Relaxed crystal structures

Co9S8 (Fm-3m), no spin, relaxed in r2SCAN+rVV10:
{"group": "Fm-3m", "cell": {"a": 9.679}, "sites": [["Co", "4b", 0.5, 0.5, 0.5], ["Co", "32f", 0.1264, 0.1264, 0.1264], ["S", "8c", 0.25, 0.25, 0.25], ["S", "24e", 0.2618, 0, 0]]}

ZnNiS2 (Pc), relaxed in r2SCAN+rVV10:
{"group": "Pc", "cell": {"a": 6.144, "b": 6.451, "c": 9.379, "beta": 128.34}, "sites": [["Zn", "2a", 0, 0.1671, 0], ["Zn", "2a", 0.2576, 0.3166, 0.761], ["Ni", "2a", 0.513, 0.166, 0.4909], ["Ni", "2a", 0.7647, 0.3299, 0.2754], ["S", "2a", 0.1542, 0.1642, 0.5], ["S", "2a", 0.3759, 0.349, 0.2459], ["S", "2a", 0.6451, 0.1644, 0.0244], ["S", "2a", 0.8626, 0.3421, 0.7416]]}

ZnMn4S5 (I-4m2), relaxed in r2SCAN+rVV10:
{"group": "I-4m2", "cell": {"a": 3.857, "c": 27.752}, "sites": [["Zn", "2a", 0, 0, 0], ["Mn", "4e", 0, 0, 0.4016], ["Mn", "4e", 0, 0, 0.1994], ["S", "4f", 0, 0.5, 0.0476], ["S", "4f", 0, 0.5, 0.6489], ["S", "2c", 0, 0.5, 0.25]]}

ZnMn4S5 (I-4), relaxed in r2SCAN+rVV10:
{"group": "I-4", "cell": {"a": 8.681, "c": 5.495}, "sites": [["Zn", "2a", 0, 0, 0], ["Mn", "8g", 0.2012, 0.3989, 0.001], ["S", "2c", 0, 0.5, 0.25], ["S", "8g", 0.1965, 0.9023, 0.2441]]}
